Relaxed structures from a DFT study of one Pt atom on free-standing monolayer 1H-MoS2 with Re in place of one Mo

They can include metastable forms and reference structures, such as a clean host or a free molecule. Learned potentials proposed many of the starting structures, and made any amorphous part.

A slab (Mo26PtReS54, net moment 1 μB), relaxed in r2SCAN+rVV10:
82
Lattice="14.2758 8.2421 0 -14.2758 8.2421 0 0 0 17" pbc="T T F"
S -3.173 1.842 5.921
S 3.19 1.842 5.927
S -7.933 4.582 5.936
S -4.757 4.58 5.933
S -1.58 4.566 5.936
S 1.589 4.585 5.929
S 4.762 4.588 5.935
S 7.931 4.58 5.934
S -9.511 7.327 5.929
S -6.341 7.325 5.934
S -3.168 7.319 5.934
S 0.001 7.323 5.936
S 3.172 7.331 5.934
S 6.34 7.33 5.933
S 9.506 7.323 5.923
S 12.677 7.319 5.915
S -7.922 10.073 5.935
S -4.758 10.068 5.933
S -1.586 10.071 5.931
S 1.588 10.075 5.933
S 4.754 10.082 5.935
S 7.928 10.076 5.932
S -3.181 12.813 5.923
S 0.008 12.815 5.92
S 3.164 12.834 5.936
S 0.013 1.798 5.958
S -12.712 7.355 5.958
Mo -4.757 2.747 7.486
Mo -1.589 2.733 7.489
Mo 1.623 2.764 7.487
Mo 4.769 2.754 7.489
Mo -9.521 5.502 7.491
Mo -6.344 5.495 7.49
Mo -3.167 5.487 7.49
Mo 0.004 5.489 7.491
Mo 3.17 5.501 7.491
Mo 6.347 5.5 7.49
Mo 9.519 5.496 7.489
Mo -7.928 8.238 7.491
Mo -4.755 8.237 7.49
Mo -1.585 8.24 7.489
Mo 1.587 8.243 7.49
Mo 4.756 8.249 7.49
Mo 7.929 8.242 7.485
Mo 11.093 8.249 7.471
Re 14.209 8.204 7.487
Mo -11.071 8.266 7.487
Mo -6.34 10.989 7.49
Mo -3.174 10.989 7.485
Mo 0 10.992 7.486
Mo 3.168 10.998 7.49
Mo 6.343 10.992 7.49
Mo -1.586 13.725 7.47
Mo 1.573 13.742 7.489
S 0.014 1.794 9.022
S 3.189 1.841 9.049
S -7.933 4.581 9.045
S -4.757 4.577 9.045
S -1.581 4.563 9.046
S 4.763 4.587 9.046
S 7.934 4.581 9.045
S -6.341 7.325 9.047
S -3.168 7.32 9.046
S 0 7.325 9.045
S 3.172 7.331 9.047
S 6.345 7.332 9.045
S 9.52 7.331 9.04
S 12.672 7.316 9.032
S -12.716 7.358 9.023
S -7.923 10.074 9.046
S -4.754 10.072 9.045
S -1.587 10.074 9.043
S 1.585 10.077 9.045
S 4.755 10.082 9.046
S 7.931 10.074 9.043
S 11.098 10.068 9.046
S -3.167 12.822 9.04
S -0.009 12.82 9.046
S 3.161 12.835 9.046
S 1.589 4.581 9.051
S -9.514 7.328 9.051
Pt -1.541 15.592 11.085

A slab (Mo26PtReS54, net moment 1 μB), relaxed in r2SCAN+rVV10:
82
Lattice="14.2758 8.2421 0 -14.2758 8.2421 0 0 0 17" pbc="T T F"
S -3.171 1.837 6.334
S -7.923 4.584 6.323
S -4.749 4.59 6.323
S -1.578 4.578 6.329
S 1.594 4.578 6.326
S 4.77 4.586 6.325
S 7.949 4.588 6.344
S -9.512 7.335 6.33
S -6.336 7.336 6.323
S -3.158 7.336 6.332
S 0.005 7.333 6.334
S 3.18 7.33 6.324
S 6.358 7.333 6.33
S -11.088 10.076 6.329
S -7.914 10.082 6.331
S -4.74 10.087 6.343
S 1.589 10.081 6.343
S 4.763 10.08 6.328
S 7.936 10.073 6.33
S 3.175 12.827 6.338
S 0.007 1.81 6.363
S -12.7 7.335 6.38
S 9.531 7.329 6.355
S -1.578 10.085 6.361
S -3.134 12.844 6.416
S -0.013 12.835 6.411
S -1.563 15.56 6.434
Re 0.024 0.018 7.927
Mo -4.757 2.762 7.883
Mo -1.596 2.759 7.893
Mo 1.612 2.755 7.888
Mo 4.771 2.754 7.883
Mo -9.504 5.501 7.884
Mo -6.336 5.504 7.875
Mo -3.162 5.502 7.882
Mo 0.009 5.496 7.883
Mo 3.179 5.498 7.878
Mo 6.348 5.502 7.886
Mo 9.509 5.508 7.924
Mo -7.921 8.246 7.882
Mo -4.752 8.244 7.886
Mo -1.577 8.242 7.899
Mo 1.599 8.24 7.886
Mo 4.767 8.246 7.882
Mo 7.935 8.247 7.896
Mo -11.078 8.259 7.897
Mo 11.083 8.281 7.918
Mo -6.337 10.994 7.895
Mo -3.169 10.977 7.925
Mo 0.016 10.974 7.925
Mo 3.187 10.994 7.893
Mo 6.352 10.995 7.88
Mo 1.619 13.731 7.921
Mo -1.569 13.74 7.977
S 3.194 1.846 9.448
S 0.016 1.851 9.44
S -7.915 4.585 9.433
S -4.755 4.595 9.434
S -1.579 4.589 9.441
S 1.599 4.585 9.437
S 4.762 4.587 9.437
S -12.677 7.346 9.449
S -9.498 7.332 9.443
S -6.34 7.327 9.436
S -3.168 7.324 9.443
S 0.014 7.322 9.443
S 3.185 7.324 9.437
S 6.345 7.332 9.443
S -7.924 10.075 9.441
S 4.774 10.076 9.439
S 7.931 10.087 9.439
S -3.187 1.873 9.458
S 7.908 4.58 9.455
S 9.51 7.344 9.468
S 12.706 7.489 9.537
S -4.768 10.055 9.457
S -1.578 10.06 9.471
S 1.62 10.051 9.455
S 3.217 12.82 9.457
S 0.142 12.749 9.555
S -3.287 12.758 9.554
Pt -1.572 13.755 10.677

A slab (Mo26PtReS54, net moment 1 μB), relaxed in r2SCAN+rVV10:
82
Lattice="14.2758 8.2421 0 -14.2758 8.2421 0 0 0 17" pbc="T T F"
S -3.179 1.847 6.179
S -0.001 1.789 6.231
S 3.176 1.847 6.179
S -4.767 4.584 6.186
S -1.585 4.564 6.195
S 1.583 4.564 6.194
S 4.765 4.585 6.186
S -9.518 7.326 6.186
S -6.346 7.33 6.188
S -3.176 7.319 6.188
S -0.001 7.316 6.19
S 3.174 7.319 6.188
S 6.344 7.33 6.188
S 9.516 7.326 6.187
S -7.923 10.079 6.188
S -4.749 10.08 6.197
S -1.592 10.065 6.189
S 1.59 10.066 6.188
S 4.747 10.08 6.196
S 7.921 10.079 6.188
S -6.332 12.827 6.196
S -3.151 12.833 6.219
S -0.001 12.827 6.231
S 3.149 12.833 6.218
S 6.33 12.827 6.196
S -1.559 15.572 6.24
S 1.556 15.572 6.24
Mo -4.767 2.754 7.742
Mo 4.765 2.755 7.742
Mo -6.351 5.499 7.746
Mo -3.176 5.488 7.746
Mo -0.001 5.485 7.748
Mo 3.174 5.488 7.745
Mo 6.349 5.499 7.746
Mo -7.931 8.245 7.743
Mo -4.758 8.241 7.747
Mo -1.59 8.231 7.745
Mo 1.588 8.231 7.744
Mo 4.756 8.241 7.747
Mo 7.929 8.245 7.743
Mo -11.092 8.265 7.722
Mo 11.09 8.265 7.723
Mo -6.339 10.993 7.749
Mo -0.001 10.963 7.735
Mo 6.337 10.993 7.748
Mo -1.597 2.737 7.755
Mo 1.594 2.737 7.755
Mo -9.527 5.5 7.76
Mo 9.525 5.5 7.76
Mo -3.165 10.99 7.76
Mo 3.163 10.99 7.759
Mo -1.579 13.74 7.798
Mo 1.577 13.74 7.798
Re -0.001 16.467 7.8
S -0.001 1.818 9.318
S -7.935 4.582 9.307
S -4.766 4.582 9.302
S -1.589 4.572 9.305
S 1.587 4.572 9.305
S 4.763 4.582 9.302
S 7.932 4.582 9.307
S -9.523 7.34 9.303
S -6.348 7.33 9.303
S -3.176 7.319 9.303
S -0.001 7.318 9.301
S 3.174 7.319 9.302
S 6.346 7.33 9.303
S 9.521 7.34 9.303
S -11.086 10.077 9.306
S -7.928 10.077 9.3
S -4.757 10.072 9.308
S -1.583 10.057 9.307
S 1.581 10.058 9.307
S 4.755 10.072 9.307
S 7.925 10.077 9.3
S 11.083 10.077 9.306
S -3.178 12.819 9.334
S 3.176 12.819 9.334
S -12.701 7.343 9.39
S 12.699 7.342 9.39
S -0.001 12.794 9.391
Pt -0.003 14.672 10.821

A slab (Mo26PtReS54, net moment 1 μB), relaxed in r2SCAN+rVV10:
82
Lattice="14.2758 8.2421 0 -14.2758 8.2421 0 0 0 17" pbc="T T F"
S 3.097 1.787 6.645
S -0.005 2.05 6.645
S 1.559 4.884 6.56
S -9.263 7.15 6.559
S -12.499 7.215 6.641
S -1.608 4.624 6.745
S 4.731 4.596 6.657
S 7.896 4.56 6.745
S -6.25 7.255 6.698
S -3.156 7.333 6.739
S 6.317 7.321 6.736
S 3.156 7.442 6.699
S -0.043 7.46 6.717
S -7.929 10.043 6.656
S -4.777 10.055 6.736
S 4.771 10.085 6.739
S 6.44 12.717 6.716
S 3.2 12.782 6.746
S -4.706 4.498 6.769
S 7.972 10.018 6.785
S -1.613 10.138 6.785
S 1.542 10.16 6.769
S 9.479 7.28 6.876
S 11.117 9.931 6.905
S -3.231 12.813 6.876
S -0.118 12.907 6.903
S 12.561 7.254 7.076
Mo 1.54 3.203 8.143
Mo -10.728 7.975 8.142
Re -12.944 9.009 8.12
Mo 4.727 2.729 8.164
Mo 3.153 5.592 8.222
Mo -7.854 8.177 8.221
Mo -1.608 2.823 8.327
Mo -6.294 5.438 8.287
Mo -3.162 5.512 8.312
Mo 6.274 5.467 8.27
Mo -0.008 5.634 8.257
Mo -4.749 8.214 8.284
Mo -1.612 8.294 8.312
Mo 1.562 8.315 8.288
Mo 4.737 8.264 8.284
Mo -6.404 10.944 8.27
Mo 6.376 10.942 8.312
Mo 3.191 10.991 8.311
Mo 1.638 13.685 8.325
Mo 4.878 13.661 8.256
Mo 9.393 5.424 8.393
Mo 7.85 8.2 8.351
Mo -3.249 10.942 8.351
Mo 9.526 10.942 8.375
Mo -0.037 11.023 8.375
Mo 10.945 8.119 8.576
Mo -1.772 13.664 8.577
Pt 13.645 7.882 9.062
S 3.042 1.756 9.603
S 0.048 1.919 9.83
S 4.673 4.523 9.767
S 1.579 4.787 9.845
S -9.337 7.216 9.844
S -12.58 7.327 9.826
S -6.311 7.285 9.826
S 3.152 7.375 9.826
S -8.022 10.028 9.767
S 7.778 4.492 9.873
S -4.733 4.572 9.88
S -1.562 4.656 9.863
S -3.178 7.338 9.865
S 6.239 7.276 9.861
S -0.017 7.411 9.853
S -4.855 10.009 9.861
S 7.912 10.037 9.908
S -1.627 10.077 9.908
S 1.592 10.101 9.88
S 4.764 10.064 9.865
S 3.25 12.807 9.86
S 6.41 12.764 9.853
S -3.171 1.849 9.966
S 9.254 7.229 9.989
S -3.388 12.644 9.989
S 0.017 12.817 9.966
S 12.08 6.975 10.441

A slab (Mo26PtReS54, net moment 1 μB), relaxed in r2SCAN+rVV10:
82
Lattice="14.2758 8.2421 0 -14.2758 8.2421 0 0 0 17" pbc="T T F"
S 0.494 2.543 5.77
Pt -0.07 1.699 7.672
S 1.581 4.572 8.047
S -11.105 10.051 8.046
S -1.607 4.547 8.074
S -4.764 4.571 8.071
S 4.758 4.572 8.052
S -9.534 7.316 8.073
S -6.351 7.318 8.069
S -3.179 7.313 8.069
S -0.01 7.318 8.057
S 3.165 7.322 8.059
S 6.343 7.323 8.066
S 9.527 7.325 8.082
S 12.731 7.389 8.113
S -7.931 10.063 8.06
S -4.759 10.069 8.068
S -1.59 10.069 8.071
S 1.577 10.071 8.071
S 4.748 10.071 8.069
S 7.929 10.067 8.068
S 11.124 10.052 8.065
S -6.342 12.817 8.067
S -3.164 12.831 8.077
S -0.004 12.824 8.088
S 3.153 12.826 8.082
S 6.333 12.816 8.072
S 1.522 15.6 8.127
Mo 1.557 2.716 9.55
Mo -1.596 2.71 9.623
Mo -6.353 5.486 9.627
Mo -3.182 5.485 9.634
Mo -0.009 5.472 9.599
Mo 3.169 5.482 9.608
Mo 6.34 5.487 9.617
Mo -11.119 8.24 9.627
Mo -7.94 8.236 9.622
Mo -4.763 8.235 9.625
Mo -1.593 8.231 9.622
Mo 1.577 8.23 9.618
Mo 4.75 8.234 9.62
Mo 7.928 8.237 9.627
Mo 11.108 8.243 9.65
Mo -9.523 10.983 9.608
Mo -6.349 10.983 9.621
Mo -3.174 10.987 9.627
Mo -0.008 10.982 9.633
Mo 3.162 10.984 9.63
Mo 6.338 10.982 9.626
Mo 9.515 10.981 9.625
Mo -4.76 13.733 9.631
Mo -1.587 13.744 9.646
Mo 4.748 13.731 9.633
Mo 1.578 13.732 9.657
Re -0.02 16.437 9.716
S 0.005 1.814 11.136
S 1.577 4.529 11.139
S -3.173 1.839 11.199
S 3.138 1.85 11.15
S -4.766 4.569 11.184
S -1.585 4.554 11.176
S 4.749 4.568 11.168
S -12.683 7.322 11.22
S -9.526 7.327 11.183
S -6.352 7.322 11.18
S -3.177 7.32 11.184
S -0.005 7.299 11.168
S 3.162 7.308 11.171
S 6.336 7.317 11.176
S 9.507 7.321 11.19
S 12.677 7.317 11.23
S -7.943 10.07 11.173
S -4.764 10.069 11.179
S -1.594 10.06 11.184
S 1.578 10.056 11.183
S 4.751 10.062 11.181
S 7.927 10.069 11.182
S -6.354 12.814 11.179
S -3.178 12.814 11.189
S -0.009 12.806 11.202
S 3.172 12.808 11.197
S 6.339 12.813 11.185

A slab (Mo26PtReS54, net moment 1 μB), relaxed in r2SCAN+rVV10:
82
Lattice="14.2758 8.2421 0 -14.2758 8.2421 0 0 0 17" pbc="T T F"
Pt 14.261 8.234 6.291
S -0.015 1.923 7.49
S 12.588 7.268 7.49
S 1.657 15.511 7.491
S 3.179 1.836 7.567
S -4.78 4.579 7.591
S -1.608 4.586 7.58
S 1.578 4.585 7.58
S 4.749 4.579 7.591
S 7.914 4.57 7.593
S -9.516 7.317 7.579
S -6.357 7.32 7.595
S -3.19 7.32 7.595
S -0.015 7.32 7.593
S 3.16 7.32 7.595
S 6.327 7.32 7.595
S 9.486 7.317 7.579
S -7.936 10.067 7.591
S -4.774 10.062 7.595
S -1.606 10.056 7.591
S 1.575 10.056 7.591
S 4.743 10.062 7.595
S 7.906 10.067 7.591
S 11.065 10.079 7.567
S -3.197 12.8 7.58
S -0.015 12.787 7.567
S 3.167 12.799 7.579
S 6.331 12.812 7.593
Mo -1.623 2.747 9.124
Mo 1.593 2.746 9.124
Mo 4.75 2.743 9.14
Mo -3.188 5.488 9.148
Mo -0.015 5.483 9.141
Mo 3.158 5.487 9.149
Mo 9.505 5.489 9.141
Mo -11.101 8.249 9.124
Mo -7.945 8.234 9.149
Mo 7.914 8.234 9.148
Mo 11.07 8.249 9.124
Re 14.261 8.234 9.097
Mo -3.188 10.98 9.148
Mo -0.015 10.973 9.14
Mo 3.158 10.98 9.148
Mo 9.495 10.985 9.14
Mo -1.597 13.706 9.124
Mo 1.567 13.706 9.124
Mo 4.741 13.73 9.141
Mo -6.363 5.489 9.151
Mo 6.332 5.489 9.151
Mo -4.774 8.234 9.154
Mo -1.603 8.23 9.151
Mo 1.572 8.23 9.151
Mo 4.743 8.234 9.154
Mo -6.356 10.982 9.151
Mo 6.326 10.982 9.151
S -0.015 1.784 10.628
S 12.708 7.338 10.628
S 1.537 15.58 10.628
S 3.159 1.824 10.688
S -4.776 4.569 10.704
S -1.6 4.559 10.697
S 1.57 4.559 10.697
S 4.745 4.569 10.704
S 7.923 4.575 10.704
S -9.543 7.323 10.697
S -6.363 7.319 10.709
S -3.187 7.315 10.709
S -0.015 7.31 10.704
S 3.157 7.315 10.709
S 6.332 7.319 10.709
S 9.512 7.323 10.697
S -7.946 10.068 10.704
S -4.771 10.068 10.709
S -1.599 10.065 10.704
S 1.569 10.065 10.704
S 4.741 10.067 10.709
S 7.916 10.068 10.704
S 11.086 10.067 10.689
S -3.178 12.82 10.697
S -0.015 12.811 10.688
S 3.148 12.819 10.697
S 6.323 12.817 10.704

A slab (Mo26PtReS54, net moment 1 μB), relaxed in r2SCAN+rVV10:
82
Lattice="14.2758 8.2421 0 -14.2758 8.2421 0 0 0 17" pbc="T T F"
S -3.176 1.854 6.311
S 3.173 1.854 6.312
S -7.94 4.605 6.295
S -4.762 4.599 6.295
S -1.587 4.589 6.303
S 1.584 4.588 6.303
S 4.759 4.599 6.296
S 7.937 4.605 6.296
S -6.349 7.349 6.291
S -3.173 7.345 6.291
S -0.001 7.339 6.295
S 3.171 7.344 6.291
S 6.346 7.349 6.291
S -9.529 7.353 6.303
S 9.526 7.353 6.303
S -7.933 10.098 6.296
S -4.757 10.097 6.291
S -1.585 10.094 6.296
S 1.583 10.094 6.295
S 4.755 10.097 6.291
S 7.93 10.098 6.295
S -3.164 12.849 6.303
S -0.001 12.84 6.311
S 3.161 12.849 6.303
S -0.001 1.814 6.372
S -12.725 7.368 6.372
S 12.722 7.367 6.372
Mo -6.349 5.519 7.848
Mo 6.346 5.519 7.849
Mo -4.76 8.264 7.846
Mo -1.589 8.26 7.848
Mo 1.586 8.259 7.849
Mo 4.757 8.263 7.846
Mo -6.342 11.012 7.849
Mo 6.339 11.012 7.848
Re -0.001 0.022 7.903
Mo -4.767 2.773 7.859
Mo -1.609 2.776 7.875
Mo 1.606 2.776 7.876
Mo 4.764 2.773 7.86
Mo -9.522 5.518 7.859
Mo -3.175 5.517 7.851
Mo -0.001 5.513 7.859
Mo 3.172 5.517 7.852
Mo 9.519 5.518 7.859
Mo -11.087 8.278 7.876
Mo -7.931 8.264 7.852
Mo 7.928 8.264 7.851
Mo 11.084 8.279 7.876
Mo -3.174 11.01 7.851
Mo -0.001 11.003 7.859
Mo 3.171 11.009 7.851
Mo -1.583 13.735 7.876
Mo 1.58 13.736 7.875
S -3.196 1.866 9.433
S 3.194 1.866 9.433
S -7.931 4.599 9.406
S -4.766 4.609 9.409
S -1.595 4.615 9.42
S 1.591 4.615 9.421
S 4.763 4.609 9.409
S 7.928 4.6 9.407
S -9.502 7.346 9.421
S -6.343 7.35 9.405
S -3.177 7.349 9.404
S -0.002 7.349 9.407
S 3.174 7.349 9.405
S 6.341 7.35 9.405
S 9.499 7.347 9.421
S -7.922 10.096 9.409
S -4.76 10.092 9.405
S -1.592 10.086 9.409
S 1.589 10.085 9.409
S 4.757 10.092 9.405
S 7.919 10.096 9.408
S -3.183 12.829 9.421
S -0.001 12.817 9.433
S 3.18 12.829 9.42
S -0.002 1.953 9.511
S -12.604 7.297 9.511
S 12.604 7.299 9.509
Pt 0 0.023 10.709
